Relaxed structures from a DFT study of a Ge vacancy near the interface of pseudomorphic Si0.5Ge0.5 on Si(001)

They can include metastable forms and reference structures, such as a clean host or a free molecule. Learned potentials proposed many of the starting structures, and made any amorphous part.

A periodic cell (Ge59Si180), relaxed in r2SCAN:
239
Lattice="12.174 0 0 0 12.174 0 0 0 33.1968" pbc="T T T"
Ge 7.912 0.6 0.704
Si 11.592 1.821 0.69
Si 3.045 3.026 0.745
Si 6.675 4.268 0.685
Ge 10.347 5.474 0.681
Ge 1.833 6.674 0.729
Si 5.466 7.967 0.7
Ge 9.119 9.165 0.713
Ge 0.63 10.314 0.713
Si 4.269 11.576 0.739
Ge 0.029 0.023 2.124
Si 3.654 1.211 2.125
Ge 7.252 2.456 2.121
Ge 10.998 3.631 2.113
Si 2.413 4.821 2.124
Ge 6.074 6.112 2.064
Ge 9.787 7.32 2.139
Si 1.229 8.501 2.137
Si 4.893 9.766 2.107
Si 8.483 10.965 2.136
Si 1.865 0.617 3.528
Si 5.446 1.797 3.528
Ge 9.128 3.045 3.532
Si 0.625 4.262 3.533
Ge 4.228 5.482 3.509
Ge 7.9 6.732 3.532
Si 11.635 7.884 3.529
Ge 3.059 9.153 3.52
Si 6.683 10.368 3.517
Ge 10.322 11.557 3.516
Si 6.08 0 4.907
Ge 4.861 3.627 4.948
Si 0.022 6.07 4.9
Si 3.65 7.31 4.912
Si 7.287 8.567 4.898
Ge 10.991 9.704 4.918
Si 2.468 11.005 4.917
Ge 9.727 1.211 4.995
Ge 1.224 2.431 4.954
Ge 8.498 4.879 4.97
Si 7.854 0.614 6.328
Ge 1.844 6.665 6.319
Ge 5.481 7.911 6.294
Ge 9.116 9.09 6.329
Ge 0.644 10.42 6.343
Si 4.269 11.598 6.289
Si 11.573 1.819 6.381
Si 3.039 3.06 6.371
Si 6.684 4.229 6.354
Ge 10.39 5.486 6.358
Si 7.264 2.417 7.701
Si 10.989 3.632 7.73
Ge 1.203 8.525 7.746
Ge 4.858 9.778 7.711
Ge 8.536 10.983 7.73
Si 0.001 0.04 7.789
Ge 3.656 1.218 7.751
Si 2.47 4.857 7.752
Ge 6.098 6.065 7.757
Si 9.717 7.288 7.771
Si 5.5 1.86 9.134
Ge 9.115 3.027 9.069
Si 4.261 5.458 9.144
Si 7.927 6.702 9.149
Si 10.368 11.543 9.138
Si 1.813 0.626 9.162
Ge 0.632 4.247 9.154
Ge 11.525 7.914 9.191
Ge 3.039 9.149 9.181
Ge 6.696 10.364 9.175
Ge 9.697 1.179 10.522
Si 4.877 3.65 10.502
Ge 8.53 4.87 10.536
Si 2.401 10.997 10.53
Ge 6.094 0.069 10.592
Si 1.257 2.425 10.57
Si 0.036 6.083 10.562
Ge 3.668 7.264 10.589
Ge 7.315 8.499 10.603
Si 10.913 9.765 10.569
Ge 11.548 1.816 11.926
Si 3.095 3.069 11.895
Ge 0.594 10.379 11.941
Si 7.925 0.619 12.024
Ge 6.68 4.22 11.97
Ge 10.401 5.463 11.967
Si 1.818 6.645 11.963
Si 5.481 7.885 11.999
Si 9.14 9.179 11.991
Ge 4.19 11.612 11.96
Si 3.623 1.303 13.332
Si 2.443 4.825 13.317
Ge 1.22 8.492 13.345
Si 12.172 0.029 13.364
Si 7.338 2.423 13.408
Si 10.959 3.613 13.364
Ge 6.042 6.063 13.436
Ge 9.706 7.31 13.381
Ge 4.88 9.752 13.355
Si 8.584 10.994 13.382
Ge 1.689 1.049 14.724
Ge 0.751 3.833 14.715
Ge 5.442 1.869 14.783
Si 9.165 3.042 14.765
Si 4.156 5.47 14.799
Si 7.904 6.646 14.8
Ge 11.591 7.816 14.814
Ge 3.015 9.219 14.804
Ge 6.741 10.402 14.777
Si 10.418 11.547 14.766
Si 6.147 0.061 16.194
Ge 9.992 1.278 16.192
Si 4.602 3.621 16.21
Si 8.46 4.812 16.161
Ge 0.053 5.827 16.172
Si 3.602 7.316 16.183
Ge 7.316 8.497 16.185
Si 10.996 9.727 16.178
Ge 2.39 11.216 16.165
Si 8.021 0.653 17.539
Si 6.561 4.222 17.51
Si 5.435 7.901 17.547
Si 11.978 1.958 17.608
Si 2.668 2.929 17.6
Si 10.3 5.4 17.553
Si 1.821 6.659 17.573
Si 9.176 9.136 17.553
Si 0.609 10.396 17.561
Si 4.306 11.633 17.562
Si 0.033 0.032 18.949
Si 3.626 1.239 18.944
Si 7.298 2.445 18.892
Si 10.988 3.634 18.945
Si 6.065 6.071 18.896
Si 9.758 7.284 18.889
Si 1.214 8.528 18.89
Si 4.856 9.752 18.89
Si 8.545 10.971 18.899
Si 2.408 4.844 18.952
Si 7.914 6.688 20.243
Si 6.698 10.353 20.247
Si 1.847 0.577 20.334
Si 5.48 1.84 20.274
Si 9.127 3.035 20.27
Si 0.591 4.298 20.335
Si 4.263 5.456 20.282
Si 11.569 7.917 20.266
Si 3.04 9.128 20.264
Si 10.35 11.592 20.279
Si 9.725 1.222 21.648
Si 8.529 4.876 21.624
Si 3.651 7.3 21.626
Si 7.307 8.52 21.61
Si 10.958 9.747 21.625
Si 6.083 12.17 21.622
Si 1.217 2.436 21.651
Si 4.882 3.651 21.653
Si 12.171 6.121 21.673
Si 2.443 10.927 21.671
Si 7.901 0.605 23
Si 11.56 1.831 23.005
Si 3.047 3.043 23.006
Si 6.711 4.266 23.001
Si 10.339 5.491 23.007
Si 1.836 6.709 23.012
Si 5.484 7.911 22.982
Si 9.129 9.133 22.983
Si 0.601 10.339 23.009
Si 4.273 11.556 23.006
Si 12.17 0.001 24.362
Si 3.657 1.214 24.36
Si 7.307 2.435 24.361
Si 10.955 3.66 24.363
Si 2.44 4.873 24.364
Si 6.092 6.093 24.357
Si 9.732 7.314 24.364
Si 1.218 8.525 24.375
Si 4.882 9.731 24.36
Si 8.52 10.952 24.357
Si 1.827 0.612 25.718
Si 5.481 1.828 25.721
Si 9.133 3.043 25.724
Si 0.61 4.268 25.722
Si 4.267 5.48 25.72
Si 7.912 6.7 25.727
Si 11.562 7.915 25.728
Si 3.05 9.135 25.722
Si 6.7 10.341 25.724
Si 10.344 11.565 25.722
Si 6.09 -0.001 27.079
Si 9.741 1.217 27.087
Si 1.221 2.441 27.08
Si 4.875 3.653 27.083
Si 8.522 4.869 27.085
Si 12.173 6.09 27.089
Si 3.653 7.306 27.08
Si 7.306 8.521 27.091
Si 10.955 9.742 27.088
Si 2.44 10.963 27.079
Si 7.911 0.609 28.444
Si 11.572 1.828 28.443
Si 3.048 3.049 28.442
Si 6.699 4.258 28.448
Si 10.348 5.477 28.448
Si 1.829 6.702 28.445
Si 5.476 7.909 28.442
Si 0.615 10.355 28.439
Si 4.264 11.569 28.441
Si 9.13 9.133 28.451
Si 0.016 0.006 29.805
Si 3.654 1.221 29.803
Si 7.302 2.429 29.813
Si 10.963 3.651 29.808
Si 2.442 4.876 29.805
Si 6.082 6.083 29.806
Si 9.734 7.303 29.808
Si 1.221 8.534 29.803
Si 4.87 9.738 29.795
Si 8.522 10.963 29.811
Si 1.841 0.609 31.177
Si 5.468 1.83 31.175
Si 9.134 3.038 31.166
Si 0.623 4.256 31.164
Si 4.262 5.481 31.179
Si 7.902 6.697 31.168
Si 11.565 7.92 31.154
Si 3.052 9.136 31.165
Si 6.687 10.351 31.161
Si 10.36 11.576 31.157
Si 9.77 1.223 32.529
Si 1.239 2.437 32.541
Si 4.848 3.649 32.548
Si 8.489 4.856 32.515
Si 0.009 6.093 32.496
Si 3.67 7.32 32.531
Si 7.281 8.525 32.522
Si 10.959 9.749 32.507
Si 2.475 10.96 32.537
Si 6.059 12.167 32.525

A periodic cell (Ge59Si180, charge -2, net moment 2 μB), relaxed in r2SCAN:
239
Lattice="12.174 0 0 0 12.174 0 0 0 33.1968" pbc="T T T"
Ge 7.907 0.599 0.704
Si 11.588 1.821 0.69
Si 3.042 3.026 0.744
Si 6.672 4.269 0.685
Ge 10.343 5.474 0.681
Ge 1.831 6.674 0.729
Si 5.463 7.967 0.701
Ge 9.115 9.165 0.714
Ge 0.626 10.314 0.713
Si 4.265 11.575 0.738
Ge 0.023 0.024 2.126
Si 3.65 1.211 2.126
Ge 7.249 2.457 2.122
Ge 10.993 3.631 2.115
Si 2.411 4.821 2.126
Ge 6.071 6.112 2.067
Ge 9.783 7.32 2.143
Si 1.225 8.5 2.138
Si 4.89 9.765 2.109
Si 8.479 10.965 2.139
Si 1.861 0.617 3.531
Si 5.442 1.797 3.531
Ge 9.124 3.045 3.538
Si 0.623 4.262 3.536
Ge 4.225 5.481 3.515
Ge 7.896 6.733 3.539
Si 11.633 7.884 3.533
Ge 3.054 9.153 3.523
Si 6.679 10.367 3.522
Ge 10.317 11.558 3.522
Si 6.076 0.002 4.913
Si 0.02 6.07 4.905
Si 3.645 7.311 4.918
Si 7.283 8.567 4.908
Ge 10.989 9.703 4.924
Si 2.463 11.006 4.923
Ge 9.723 1.212 5.004
Ge 1.22 2.432 4.959
Ge 4.858 3.624 4.957
Ge 8.494 4.878 4.979
Si 7.848 0.616 6.339
Ge 1.841 6.666 6.328
Ge 5.473 7.912 6.304
Ge 9.115 9.092 6.338
Si 4.264 11.602 6.295
Si 11.571 1.82 6.39
Si 3.034 3.059 6.381
Si 6.681 4.227 6.366
Ge 10.39 5.483 6.365
Ge 0.641 10.419 6.353
Si 7.263 2.417 7.721
Si 10.986 3.631 7.743
Ge 4.852 9.784 7.718
Ge 8.54 10.987 7.74
Si 0.002 0.041 7.8
Ge 3.652 1.219 7.763
Si 2.462 4.855 7.763
Ge 6.086 6.061 7.767
Si 9.716 7.285 7.777
Ge 1.2 8.525 7.759
Ge 9.118 3.023 9.09
Si 7.922 6.697 9.149
Si 1.81 0.627 9.18
Si 5.492 1.863 9.152
Ge 0.628 4.243 9.172
Si 4.25 5.452 9.161
Ge 11.521 7.907 9.204
Ge 3.035 9.156 9.195
Ge 6.695 10.37 9.179
Si 10.371 11.55 9.154
Si 4.849 3.644 10.531
Ge 8.524 4.874 10.544
Ge 6.092 0.067 10.602
Ge 9.724 1.186 10.556
Si 1.255 2.423 10.594
Si 0.031 6.079 10.583
Ge 3.656 7.265 10.598
Ge 7.313 8.499 10.598
Si 10.919 9.764 10.576
Si 2.397 11 10.552
Si 3.073 3.059 11.945
Si 7.928 0.622 12.025
Ge 11.569 1.825 11.982
Ge 6.671 4.218 11.973
Ge 10.393 5.45 11.986
Si 1.821 6.633 11.985
Si 5.481 7.885 11.997
Si 9.136 9.18 11.986
Ge 0.584 10.389 11.965
Ge 4.191 11.625 11.98
Si 0.038 0.032 13.413
Si 3.582 1.277 13.38
Si 7.335 2.424 13.409
Si 10.992 3.642 13.412
Si 2.401 4.82 13.359
Ge 6.04 6.067 13.436
Ge 9.709 7.321 13.381
Ge 1.218 8.491 13.351
Ge 4.873 9.743 13.357
Si 8.581 10.991 13.379
Ge 5.441 1.859 14.776
Si 9.159 3.051 14.758
Ge 0.743 3.853 14.841
Si 4.168 5.445 14.796
Si 7.907 6.651 14.795
Ge 11.575 7.864 14.83
Ge 3.027 9.17 14.819
Ge 6.735 10.399 14.773
Si 10.401 11.572 14.761
Ge 1.692 1.028 14.856
Si 6.108 0.043 16.193
Ge 9.91 1.271 16.197
Si 4.687 3.631 16.219
Si 8.497 4.83 16.159
Ge 0.045 5.894 16.159
Si 3.618 7.279 16.18
Ge 7.315 8.498 16.183
Si 10.977 9.765 16.175
Ge 2.394 11.146 16.152
Si 7.969 0.637 17.523
Si 11.909 1.946 17.499
Si 2.747 2.946 17.497
Si 6.615 4.24 17.495
Si 5.439 7.896 17.546
Si 10.324 5.418 17.551
Si 1.825 6.662 17.572
Si 9.17 9.141 17.552
Si 0.602 10.393 17.56
Si 4.28 11.613 17.56
Si 0.003 0.062 18.902
Si 3.633 1.267 18.902
Si 7.297 2.445 18.885
Si 10.979 3.603 18.903
Si 2.435 4.818 18.906
Si 6.076 6.069 18.893
Si 9.754 7.286 18.888
Si 1.212 8.529 18.884
Si 4.857 9.75 18.889
Si 8.532 10.973 18.896
Si 7.913 6.693 20.245
Si 6.696 10.349 20.249
Si 1.837 0.599 20.278
Si 5.475 1.832 20.256
Si 9.13 3.044 20.252
Si 0.599 4.277 20.279
Si 4.253 5.463 20.262
Si 11.57 7.911 20.26
Si 3.036 9.134 20.258
Si 10.358 11.585 20.258
Si 6.086 0.002 21.616
Si 9.727 1.222 21.626
Si 1.216 2.437 21.623
Si 4.878 3.652 21.631
Si 8.523 4.871 21.616
Si 0.002 6.095 21.639
Si 3.654 7.303 21.615
Si 7.305 8.521 21.612
Si 10.953 9.745 21.614
Si 2.435 10.953 21.637
Si 7.908 0.604 22.988
Si 11.561 1.83 22.984
Si 3.043 3.044 22.986
Si 6.701 4.267 22.989
Si 10.344 5.484 22.988
Si 1.831 6.703 22.99
Si 5.479 7.916 22.979
Si 9.13 9.13 22.981
Si 0.603 10.345 22.987
Si 4.266 11.563 22.987
Si 12.168 0.003 24.347
Si 3.653 1.219 24.346
Si 7.305 2.435 24.347
Si 10.954 3.656 24.349
Si 2.437 4.872 24.349
Si 6.087 6.092 24.349
Si 4.875 9.739 24.348
Si 8.521 10.954 24.349
Si 9.734 7.306 24.351
Si 1.215 8.525 24.353
Si 1.824 0.613 25.706
Si 5.478 1.828 25.709
Si 9.131 3.043 25.712
Si 0.608 4.267 25.71
Si 4.261 5.481 25.711
Si 7.912 6.697 25.715
Si 11.562 7.915 25.714
Si 3.045 9.135 25.709
Si 6.696 10.345 25.713
Si 10.345 11.565 25.713
Si 6.086 0.001 27.071
Si 9.739 1.217 27.077
Si 1.218 2.441 27.071
Si 4.872 3.653 27.073
Si 8.52 4.867 27.077
Si 12.172 6.09 27.078
Si 3.648 7.307 27.071
Si 7.303 8.521 27.078
Si 10.955 9.741 27.079
Si 2.436 10.962 27.068
Si 7.909 0.609 28.437
Si 11.569 1.829 28.436
Si 3.045 3.048 28.435
Si 6.695 4.257 28.441
Si 10.346 5.478 28.44
Si 1.825 6.702 28.439
Si 5.473 7.909 28.433
Si 9.126 9.133 28.442
Si 0.612 10.354 28.433
Si 4.259 11.569 28.433
Si 0.012 0.006 29.799
Si 3.65 1.22 29.797
Si 7.299 2.429 29.807
Si 10.959 3.651 29.803
Si 2.439 4.876 29.799
Si 6.079 6.083 29.799
Si 9.73 7.303 29.801
Si 1.218 8.533 29.799
Si 4.867 9.737 29.788
Si 8.518 10.962 29.804
Si 1.836 0.608 31.174
Si 5.465 1.829 31.171
Si 9.131 3.038 31.162
Si 0.619 4.256 31.16
Si 4.259 5.481 31.175
Si 7.898 6.697 31.163
Si 11.56 7.92 31.151
Si 3.049 9.136 31.161
Si 6.683 10.35 31.156
Si 10.356 11.575 31.153
Si 9.766 1.223 32.526
Si 1.235 2.437 32.539
Si 4.845 3.649 32.545
Si 8.486 4.856 32.512
Si 0.005 6.093 32.494
Si 3.667 7.32 32.529
Si 7.277 8.525 32.52
Si 10.955 9.748 32.505
Si 2.471 10.96 32.535
Si 6.056 12.166 32.522

A periodic cell (Ge59Si180), relaxed in HSE06:
239
Lattice="12.174 0 0 0 12.174 0 0 0 33.1968" pbc="T T T"
Ge 7.91 0.6 0.694
Si 11.593 1.82 0.679
Si 3.044 3.024 0.737
Si 6.672 4.268 0.673
Ge 10.346 5.473 0.67
Ge 1.833 6.672 0.719
Si 5.464 7.971 0.689
Ge 9.117 9.166 0.704
Ge 0.631 10.312 0.703
Si 4.269 11.577 0.73
Ge 0.029 0.022 2.116
Si 3.653 1.21 2.116
Ge 7.249 2.457 2.112
Ge 10.998 3.629 2.104
Si 2.411 4.818 2.116
Ge 6.072 6.114 2.053
Ge 9.789 7.321 2.132
Si 1.23 8.498 2.13
Si 4.894 9.768 2.098
Si 8.48 10.965 2.129
Si 1.867 0.618 3.521
Si 5.443 1.794 3.522
Ge 9.127 3.045 3.527
Si 0.625 4.26 3.527
Ge 4.227 5.481 3.501
Ge 7.898 6.733 3.525
Si 11.638 7.881 3.524
Ge 3.059 9.154 3.513
Si 6.681 10.368 3.51
Ge 10.32 11.557 3.51
Si 6.078 0 4.901
Ge 4.859 3.625 4.944
Si 0.023 6.068 4.894
Si 3.649 7.31 4.906
Si 7.285 8.569 4.891
Ge 10.992 9.702 4.914
Si 2.469 11.008 4.912
Ge 9.726 1.21 4.993
Ge 1.224 2.43 4.951
Ge 8.497 4.879 4.968
Si 7.849 0.613 6.325
Ge 1.845 6.664 6.316
Ge 5.481 7.91 6.291
Ge 9.115 9.089 6.326
Ge 0.645 10.424 6.341
Si 4.269 11.6 6.284
Si 11.573 1.818 6.381
Si 3.039 3.06 6.371
Si 6.682 4.227 6.352
Ge 10.392 5.486 6.356
Si 7.262 2.416 7.698
Si 10.991 3.631 7.729
Ge 1.201 8.525 7.745
Ge 4.857 9.779 7.709
Ge 8.535 10.982 7.728
Si 0.001 0.042 7.792
Ge 3.656 1.218 7.751
Si 2.472 4.856 7.751
Ge 6.099 6.064 7.757
Si 9.716 7.287 7.772
Si 5.501 1.861 9.134
Ge 9.114 3.026 9.066
Si 4.262 5.456 9.145
Si 10.368 11.542 9.138
Si 1.812 0.626 9.164
Ge 0.634 4.245 9.155
Si 7.928 6.702 9.152
Ge 11.523 7.915 9.195
Ge 3.039 9.148 9.184
Ge 6.695 10.366 9.18
Ge 9.692 1.177 10.521
Si 4.879 3.65 10.501
Ge 8.532 4.868 10.539
Si 2.399 10.998 10.53
Ge 6.094 0.072 10.599
Si 1.26 2.424 10.573
Si 0.038 6.082 10.565
Ge 3.668 7.261 10.594
Ge 7.316 8.499 10.61
Si 10.911 9.767 10.573
Ge 11.545 1.815 11.925
Si 3.1 3.07 11.893
Ge 0.594 10.38 11.946
Si 7.926 0.62 12.033
Ge 6.681 4.218 11.976
Ge 10.405 5.463 11.973
Si 1.818 6.641 11.97
Si 5.481 7.883 12.009
Si 9.141 9.182 11.999
Ge 4.186 11.615 11.964
Si 3.627 1.31 13.334
Si 2.447 4.82 13.319
Si 12.169 0.032 13.368
Si 7.34 2.423 13.418
Si 10.956 3.608 13.367
Ge 6.039 6.059 13.449
Ge 9.706 7.31 13.389
Ge 1.221 8.491 13.351
Ge 4.88 9.755 13.362
Si 8.589 10.997 13.391
Ge 1.683 1.076 14.72
Ge 0.758 3.807 14.711
Ge 5.44 1.872 14.793
Si 9.167 3.042 14.775
Si 4.148 5.47 14.81
Si 7.903 6.643 14.811
Ge 11.595 7.805 14.825
Ge 3.012 9.229 14.814
Ge 6.744 10.405 14.786
Si 10.425 11.546 14.776
Si 6.155 0.066 16.205
Ge 10.018 1.286 16.202
Si 4.579 3.616 16.222
Si 8.453 4.807 16.172
Ge 0.058 5.806 16.184
Si 3.598 7.319 16.192
Ge 7.317 8.497 16.196
Si 11.001 9.724 16.187
Ge 2.388 11.237 16.176
Si 8.035 0.659 17.548
Si 6.549 4.218 17.518
Si 12.023 1.974 17.628
Si 2.629 2.916 17.619
Si 10.296 5.395 17.562
Si 1.821 6.656 17.584
Si 5.433 7.9 17.556
Si 9.18 9.138 17.562
Si 0.61 10.4 17.571
Si 4.312 11.639 17.572
Si 7.299 2.446 18.898
Si 6.065 6.069 18.902
Si 9.761 7.283 18.895
Si 1.215 8.529 18.896
Si 4.855 9.753 18.896
Si 8.548 10.973 18.907
Si 0.041 0.035 18.961
Si 3.623 1.237 18.956
Si 10.994 3.638 18.958
Si 2.404 4.843 18.964
Si 7.915 6.688 20.246
Si 6.699 10.354 20.25
Si 1.851 0.573 20.349
Si 5.48 1.843 20.279
Si 9.129 3.034 20.274
Si 0.591 4.303 20.35
Si 4.264 5.452 20.287
Si 11.57 7.919 20.271
Si 3.041 9.128 20.27
Si 10.352 11.597 20.284
Si 8.532 4.877 21.626
Si 3.652 7.298 21.628
Si 7.307 8.521 21.611
Si 10.959 9.75 21.627
Si 6.081 12.17 21.624
Si 9.725 1.224 21.654
Si 1.218 2.437 21.657
Si 4.884 3.651 21.659
Si 12.171 6.126 21.682
Si 2.445 10.923 21.68
Si 7.9 0.605 23.002
Si 11.56 1.832 23.008
Si 3.048 3.044 23.01
Si 6.714 4.266 23.003
Si 10.339 5.493 23.011
Si 1.838 6.71 23.016
Si 5.484 7.911 22.982
Si 9.129 9.134 22.983
Si 0.601 10.339 23.013
Si 4.275 11.555 23.01
Si 12.169 0.001 24.363
Si 3.657 1.214 24.361
Si 7.308 2.435 24.362
Si 10.955 3.661 24.364
Si 2.441 4.873 24.365
Si 6.093 6.093 24.356
Si 9.731 7.317 24.364
Si 1.218 8.525 24.378
Si 4.883 9.73 24.36
Si 8.519 10.953 24.356
Si 1.827 0.612 25.717
Si 5.481 1.828 25.719
Si 9.133 3.043 25.723
Si 0.61 4.269 25.721
Si 4.268 5.481 25.718
Si 7.912 6.701 25.725
Si 11.561 7.915 25.727
Si 3.051 9.136 25.721
Si 6.701 10.341 25.723
Si 10.343 11.564 25.72
Si 6.09 -0.001 27.075
Si 9.741 1.217 27.084
Si 1.221 2.441 27.076
Si 4.875 3.653 27.079
Si 8.522 4.869 27.081
Si 12.172 6.09 27.086
Si 3.653 7.306 27.076
Si 7.305 8.521 27.088
Si 10.954 9.743 27.085
Si 2.44 10.963 27.076
Si 7.91 0.609 28.439
Si 11.572 1.828 28.438
Si 3.047 3.049 28.436
Si 6.698 4.257 28.443
Si 10.347 5.477 28.443
Si 1.828 6.702 28.44
Si 5.476 7.908 28.437
Si 9.129 9.133 28.447
Si 0.615 10.355 28.433
Si 4.263 11.57 28.435
Si 0.016 0.006 29.798
Si 3.654 1.222 29.796
Si 7.301 2.429 29.806
Si 10.962 3.65 29.801
Si 2.442 4.876 29.798
Si 6.081 6.082 29.799
Si 9.732 7.303 29.801
Si 1.221 8.534 29.796
Si 4.869 9.737 29.787
Si 8.521 10.963 29.804
Si 11.563 7.92 31.144
Si 10.36 11.576 31.147
Si 1.841 0.608 31.169
Si 5.467 1.83 31.166
Si 9.133 3.037 31.156
Si 0.623 4.255 31.155
Si 4.261 5.481 31.171
Si 7.9 6.696 31.159
Si 3.051 9.136 31.156
Si 6.685 10.351 31.151
Si 9.771 1.222 32.518
Si 1.24 2.436 32.532
Si 4.846 3.648 32.538
Si 8.486 4.854 32.503
Si 0.008 6.092 32.484
Si 3.67 7.321 32.52
Si 7.279 8.525 32.511
Si 10.958 9.748 32.495
Si 2.477 10.96 32.528
Si 6.057 12.166 32.514
